Relaxed structures: Pnma ZrGe(110) on P4/nmm Bi2OS2(001)

2 cells of ZrGe(110) on 6 of Bi2OS2(001), with [001] along [110]; the film is strained by +3.7% and +3.5% in the plane and −1.5% along its normal. The learned potential PET-MAD placed the film on the substrate, for up to three pairs of terminations. DFT then relaxed up to 6 Å on each side of the interface, with the rest of the substrate held and the rest of the film rigid, and the same atoms of each slab alone.

The interface (48 Bi, 28 Ge, 24 O, 48 S and 28 Zr atoms), relaxed in r2SCAN+rVV10:
176
Lattice="3.9508 3.9508 0 -11.8525 11.8525 0 0 0 51.2" pbc="T T F"
S 0.004 1.98 6.867
S -3.947 5.93 6.867
S 0.004 5.93 6.867
S -7.898 9.881 6.867
S -3.947 9.881 6.867
S -7.898 13.832 6.867
Bi -1.984 3.952 7.21
Bi 1.967 3.952 7.21
Bi -5.935 7.903 7.21
Bi -1.984 7.903 7.21
Bi -9.885 11.854 7.21
Bi -5.935 11.854 7.21
S -1.975 3.952 9.695
S 1.976 3.952 9.695
S -5.926 7.903 9.695
S -1.975 7.903 9.695
S -9.876 11.854 9.695
S -5.926 11.854 9.695
Bi 0 1.975 11.03
Bi -3.951 5.926 11.03
Bi 0 5.926 11.03
Bi -7.902 9.877 11.03
Bi -3.951 9.877 11.03
Bi -7.902 13.828 11.03
O 0 0 12.285
O -1.975 1.975 12.285
O 1.975 1.975 12.285
O -3.951 3.951 12.285
O 0 3.951 12.285
O -5.926 5.926 12.285
O -1.975 5.926 12.285
O -7.902 7.902 12.285
O -3.951 7.902 12.285
O -9.877 9.877 12.285
O -5.926 9.877 12.285
O -7.902 11.853 12.285
Bi -1.975 3.951 13.54
Bi 1.975 3.951 13.54
Bi -5.926 7.902 13.54
Bi -1.975 7.902 13.54
Bi -9.877 11.853 13.54
Bi -5.926 11.853 13.54
S 0 1.975 14.891
S -3.951 5.926 14.891
S 0 5.926 14.891
S -7.902 9.877 14.891
S -3.951 9.877 14.891
S -7.902 13.828 14.891
Bi 0 1.975 17.395
Bi -3.951 5.926 17.395
Bi 0 5.926 17.395
Bi -7.902 9.877 17.395
Bi -3.951 9.877 17.395
Bi -7.902 13.828 17.395
S -1.975 3.951 17.756
S 1.975 3.951 17.756
S -5.926 7.902 17.756
S -1.975 7.902 17.756
S -9.877 11.853 17.756
S -5.926 11.853 17.756
S 0 1.975 20.734
S -3.951 5.926 20.734
S 0 5.926 20.734
S -7.902 9.877 20.734
S -3.951 9.877 20.734
S -7.902 13.828 20.734
Bi -1.975 3.951 21.095
Bi 1.975 3.951 21.095
Bi -5.926 7.902 21.095
Bi -1.975 7.902 21.095
Bi -9.877 11.853 21.095
Bi -5.926 11.853 21.095
S -1.975 3.951 23.599
S 1.975 3.951 23.599
S -5.926 7.902 23.599
S -1.975 7.902 23.599
S -9.877 11.853 23.599
S -5.926 11.853 23.599
Bi 0 1.975 24.95
Bi -3.951 5.926 24.95
Bi 0 5.926 24.95
Bi -7.902 9.877 24.95
Bi -3.951 9.877 24.95
Bi -7.902 13.828 24.95
O 0 0 26.205
O -1.975 1.975 26.205
O 1.975 1.975 26.205
O -3.951 3.951 26.205
O 0 3.951 26.205
O -5.926 5.926 26.205
O -1.975 5.926 26.205
O -7.902 7.902 26.205
O -3.951 7.902 26.205
O -9.877 9.877 26.205
O -5.926 9.877 26.205
O -7.902 11.853 26.205
Bi -1.975 3.951 27.46
Bi 1.975 3.951 27.46
Bi -5.926 7.902 27.46
Bi -1.975 7.902 27.46
Bi -9.877 11.853 27.46
Bi -5.926 11.853 27.46
S 0.028 6.056 28.775
S -8.009 9.834 28.784
S 0.195 1.976 29.1
S -3.978 5.853 29.071
S -3.948 9.67 29.068
S -7.813 13.849 29.077
Bi -0.398 7.602 30.839
Bi -9.563 10.237 30.83
Bi -3.562 7.702 30.978
Bi -9.738 13.399 30.965
Bi -1.104 3.295 31.24
Bi -5.129 10.97 31.157
S 0.576 5.093 32.086
S -7.033 9.463 32.131
S -5.471 5.786 32.616
S -11.52 11.635 32.629
S -2.207 6.28 33.175
S -8.147 12.262 33.207
Zr -1.263 1.377 33.615
Zr -7.143 7.312 33.574
Ge 1.273 2.749 34.063
Ge -4.566 8.753 34.053
Ge -3.098 3.435 34.31
Ge -5.271 13.118 34.281
Zr -0.633 4.771 34.484
Zr -6.681 10.595 34.528
Zr -10.037 11.856 34.838
Zr -4.09 6.026 34.895
Ge -1.478 7.492 35.533
Ge -7.48 13.373 35.532
Ge -0.046 1.909 36.006
Ge -5.986 7.882 35.963
Zr 2.556 3.457 36.428
Zr -3.325 9.405 36.454
Zr -2.64 2.78 36.897
Zr -8.575 8.7 36.898
Ge -0.037 4.287 37.257
Ge -5.952 10.212 37.256
Ge -4.413 4.851 37.605
Ge -10.362 10.744 37.593
Zr -1.936 6.167 38.031
Zr -7.884 12.069 38.039
Zr 0.649 1.475 38.565
Zr -5.291 7.41 38.55
Ge -2.811 8.689 38.99
Ge -8.738 14.615 38.99
Ge -1.386 3.311 39.314
Ge -7.312 9.237 39.314
Zr 1.283 4.789 39.714
Zr -4.643 10.716 39.714
Zr -3.912 4.125 40.258
Zr -9.838 10.051 40.258
Ge -1.272 5.597 40.682
Ge -7.198 11.524 40.682
Ge 0.187 0.228 40.934
Ge -5.74 6.154 40.934
Zr -3.273 7.409 41.394
Zr -9.199 13.335 41.394
Zr -0.676 2.766 41.927
Zr -6.602 8.692 41.927
Ge 1.82 4.067 42.27
Ge -4.106 9.994 42.27
Ge -2.616 4.594 42.888
Ge -8.543 10.52 42.888
Zr -0.004 6.066 43.058
Zr -5.931 11.993 43.058
Zr -5.251 5.402 43.452
Zr -11.177 11.329 43.452
Ge -2.568 6.887 44.133
Ge -8.494 12.813 44.133
Zr 1.272 2.622 44.432
Ge 2.621 5.209 44.422
Zr -4.654 8.548 44.432
Ge -3.305 11.135 44.422

The strained slab of Pnma ZrGe(110) alone (28 Ge and 28 Zr atoms), relaxed in r2SCAN+rVV10:
56
Lattice="3.9508 3.9508 0 -11.8525 11.8525 0 0 0 24" pbc="T T F"
Ge 1.056 2.748 6.723
Zr 2.4 5.394 6.711
Ge -4.871 8.673 6.722
Zr -3.526 11.32 6.711
Ge -3.2 3.501 7.008
Ge -9.126 9.427 7.008
Zr -0.747 4.751 7.685
Zr -6.673 10.677 7.685
Zr -4.032 6.077 8.098
Zr -9.958 12.003 8.098
Ge -1.538 7.413 8.266
Ge -7.464 13.34 8.266
Ge -0.078 1.985 8.862
Ge -6.005 7.91 8.862
Zr 2.577 3.445 9.207
Zr -3.35 9.371 9.207
Zr -2.695 2.786 9.749
Zr -8.621 8.712 9.749
Ge -0.012 4.256 10.204
Ge -5.938 10.182 10.204
Ge -4.503 4.777 10.479
Ge -10.43 10.703 10.479
Zr -2.026 6.101 10.905
Zr -7.952 12.028 10.905
Zr 0.622 1.437 11.423
Zr -5.305 7.363 11.423
Ge -2.838 8.648 11.844
Ge -8.764 14.574 11.844
Ge -1.412 3.27 12.168
Ge -7.338 9.196 12.168
Zr 1.257 4.748 12.568
Zr -4.669 10.675 12.568
Zr -3.938 4.084 13.111
Zr -9.864 10.01 13.111
Ge -1.298 5.556 13.536
Ge -7.224 11.483 13.536
Ge 0.16 0.187 13.788
Ge -5.766 6.113 13.788
Zr -3.299 7.368 14.248
Zr -9.225 13.294 14.248
Zr -0.702 2.725 14.78
Zr -6.628 8.651 14.78
Ge 1.794 4.026 15.124
Ge -4.132 9.952 15.124
Ge -2.642 4.553 15.742
Ge -8.569 10.479 15.742
Zr -0.031 6.025 15.912
Zr -5.957 11.951 15.912
Zr -5.277 5.361 16.306
Zr -11.203 11.287 16.306
Ge -2.594 6.846 16.987
Ge -8.52 12.772 16.987
Zr 1.246 2.581 17.286
Ge 2.595 5.168 17.276
Zr -4.68 8.507 17.286
Ge -3.332 11.094 17.276

The interface (48 Bi, 28 Ge, 24 O, 48 S and 28 Zr atoms), relaxed in r2SCAN+rVV10:
176
Lattice="3.9508 3.9508 0 -11.8525 11.8525 0 0 0 51.84" pbc="T T F"
S 0.004 1.98 6.696
S -3.947 5.93 6.696
S 0.004 5.93 6.696
S -7.898 9.881 6.696
S -3.947 9.881 6.696
S -7.898 13.832 6.696
Bi -1.984 3.952 7.039
Bi 1.967 3.952 7.039
Bi -5.935 7.903 7.039
Bi -1.984 7.903 7.039
Bi -9.885 11.854 7.039
Bi -5.935 11.854 7.039
S -1.975 3.952 9.525
S 1.976 3.952 9.525
S -5.926 7.903 9.525
S -1.975 7.903 9.525
S -9.876 11.854 9.525
S -5.926 11.854 9.525
Bi 0 1.975 10.86
Bi -3.951 5.926 10.86
Bi 0 5.926 10.86
Bi -7.902 9.877 10.86
Bi -3.951 9.877 10.86
Bi -7.902 13.828 10.86
O 0 0 12.114
O -1.975 1.975 12.114
O 1.975 1.975 12.114
O -3.951 3.951 12.114
O 0 3.951 12.114
O -5.926 5.926 12.114
O -1.975 5.926 12.114
O -7.902 7.902 12.114
O -3.951 7.902 12.114
O -9.877 9.877 12.114
O -5.926 9.877 12.114
O -7.902 11.853 12.114
Bi -1.975 3.951 13.369
Bi 1.975 3.951 13.369
Bi -5.926 7.902 13.369
Bi -1.975 7.902 13.369
Bi -9.877 11.853 13.369
Bi -5.926 11.853 13.369
S 0 1.975 14.721
S -3.951 5.926 14.721
S 0 5.926 14.721
S -7.902 9.877 14.721
S -3.951 9.877 14.721
S -7.902 13.828 14.721
Bi 0 1.975 17.224
Bi -3.951 5.926 17.224
Bi 0 5.926 17.224
Bi -7.902 9.877 17.224
Bi -3.951 9.877 17.224
Bi -7.902 13.828 17.224
S -1.975 3.951 17.586
S 1.975 3.951 17.586
S -5.926 7.902 17.586
S -1.975 7.902 17.586
S -9.877 11.853 17.586
S -5.926 11.853 17.586
S 0 1.975 20.563
S -3.951 5.926 20.563
S 0 5.926 20.563
S -7.902 9.877 20.563
S -3.951 9.877 20.563
S -7.902 13.828 20.563
Bi -1.975 3.951 20.925
Bi 1.975 3.951 20.925
Bi -5.926 7.902 20.925
Bi -1.975 7.902 20.925
Bi -9.877 11.853 20.925
Bi -5.926 11.853 20.925
S -1.975 3.951 23.428
S 1.975 3.951 23.428
S -5.926 7.902 23.428
S -1.975 7.902 23.428
S -9.877 11.853 23.428
S -5.926 11.853 23.428
Bi 0 1.975 24.78
Bi -3.951 5.926 24.78
Bi 0 5.926 24.78
Bi -7.902 9.877 24.78
Bi -3.951 9.877 24.78
Bi -7.902 13.828 24.78
O 0 0 26.035
O -1.975 1.975 26.035
O 1.975 1.975 26.035
O -3.951 3.951 26.035
O 0 3.951 26.035
O -5.926 5.926 26.035
O -1.975 5.926 26.035
O -7.902 7.902 26.035
O -3.951 7.902 26.035
O -9.877 9.877 26.035
O -5.926 9.877 26.035
O -7.902 11.853 26.035
Bi -1.975 3.951 27.289
Bi 1.975 3.951 27.289
Bi -5.926 7.902 27.289
Bi -1.975 7.902 27.289
Bi -9.877 11.853 27.289
Bi -5.926 11.853 27.289
S 0.107 1.958 28.642
S -3.95 5.999 28.722
S -7.915 13.758 28.722
S 0.09 6.155 28.813
S -3.97 9.804 28.829
S -8.223 9.758 29.019
Bi -4.135 4.211 30.554
Bi 1.45 1.904 30.817
Bi -6.276 13.444 30.765
Bi -3.252 8.387 30.931
Bi -6.124 10.201 31.027
Bi -0.22 4.438 31.444
S -0.15 0.229 31.994
S -5.725 6.377 31.987
S -7.996 9.117 32.623
S -2.098 3.052 32.691
S -8.07 12.845 33.545
S -2.114 6.85 33.552
Ge -5.023 9.892 33.728
Ge 0.918 3.916 33.873
Zr -0.603 1.366 34.127
Zr -6.533 7.335 34.124
Zr -7.749 10.583 34.64
Zr -1.834 4.599 34.689
Ge -5.22 11.947 35.145
Ge 0.698 6.018 35.195
Ge -3.98 6.526 35.192
Ge -9.911 12.458 35.21
Zr -1.338 7.876 35.81
Zr -7.263 13.808 35.811
Zr -4.627 9.106 36.34
Zr 1.309 3.17 36.418
Ge -0.189 0.527 36.773
Ge -6.125 6.459 36.754
Ge -0.692 5.081 37.138
Ge -6.606 11.007 37.116
Zr -7.865 8.52 37.543
Zr -1.928 2.592 37.557
Zr -3.262 5.958 37.93
Zr -9.18 11.867 37.928
Ge -0.568 7.393 38.44
Ge -6.491 13.315 38.438
Ge 0.824 1.957 38.81
Ge -5.103 7.9 38.779
Zr -2.618 9.184 39.206
Zr -8.544 15.11 39.206
Zr -0.032 4.547 39.707
Zr -5.958 10.473 39.707
Ge -1.485 1.843 40.132
Ge -7.411 7.769 40.132
Ge -2.058 6.332 40.447
Ge -7.985 12.258 40.447
Zr -3.305 3.841 40.912
Zr -9.231 9.768 40.912
Zr -4.59 7.186 41.399
Zr -10.516 13.112 41.399
Ge -1.964 8.632 41.767
Ge -7.89 14.558 41.767
Ge -0.485 3.316 42.14
Ge -6.412 9.242 42.14
Zr 1.986 4.58 42.561
Zr -3.94 10.506 42.561
Zr -1.247 5.881 42.978
Zr -7.173 11.808 42.978
Ge -2.671 3.258 43.691
Ge -8.597 9.184 43.691
Zr -4.642 5.251 44.031
Zr -10.568 11.178 44.031
Ge -3.13 7.589 44.074
Ge -9.056 13.515 44.074
Zr 0.149 2.337 44.558
Zr -5.778 8.263 44.558
Ge 2.605 3.901 45.202
Ge -3.322 9.828 45.202

The strained slab of Pnma ZrGe(110) alone (28 Ge and 28 Zr atoms), relaxed in r2SCAN+rVV10:
56
Lattice="3.9508 3.9508 0 -11.8525 11.8525 0 0 0 25.6" pbc="T T F"
Ge 0.691 3.898 7.069
Ge -5.235 9.823 7.069
Zr -0.739 1.504 7.695
Zr -6.665 7.429 7.695
Zr -1.916 4.539 8.193
Ge 0.546 6.158 8.154
Zr -7.843 10.464 8.194
Ge -5.38 12.084 8.155
Ge -3.859 6.522 8.569
Ge -9.785 12.448 8.569
Zr -1.343 7.864 9.272
Zr -7.269 13.79 9.272
Zr 1.337 3.232 9.691
Zr -4.59 9.158 9.691
Ge -0.138 0.548 10.112
Ge -6.064 6.474 10.112
Ge -0.647 5.107 10.471
Ge -6.573 11.034 10.471
Zr -1.965 2.608 10.858
Zr -7.891 8.534 10.858
Zr -3.272 5.897 11.345
Zr -9.198 11.824 11.345
Ge -0.571 7.36 11.822
Ge -6.497 13.287 11.822
Ge 0.836 1.971 12.129
Ge -5.091 7.897 12.129
Zr -2.606 9.176 12.547
Zr -8.533 15.102 12.547
Zr -0.02 4.54 13.049
Zr -5.946 10.466 13.049
Ge -1.473 1.836 13.474
Ge -7.4 7.762 13.474
Ge -2.047 6.324 13.789
Ge -7.973 12.25 13.789
Zr -3.293 3.834 14.254
Zr -9.219 9.76 14.254
Zr -4.578 7.178 14.741
Zr -10.504 13.105 14.741
Ge -1.952 8.624 15.109
Ge -7.878 14.551 15.109
Ge -0.474 3.308 15.482
Ge -6.4 9.235 15.482
Zr 1.998 4.572 15.903
Zr -3.928 10.499 15.903
Zr -1.235 5.874 16.32
Zr -7.161 11.8 16.32
Ge -2.659 3.251 17.033
Ge -8.585 9.177 17.033
Zr -4.63 5.244 17.373
Ge -3.118 7.581 17.416
Zr -10.556 11.17 17.373
Ge -9.045 13.507 17.416
Zr 0.16 2.329 17.9
Zr -5.766 8.255 17.9
Ge 2.617 3.894 18.544
Ge -3.31 9.82 18.544
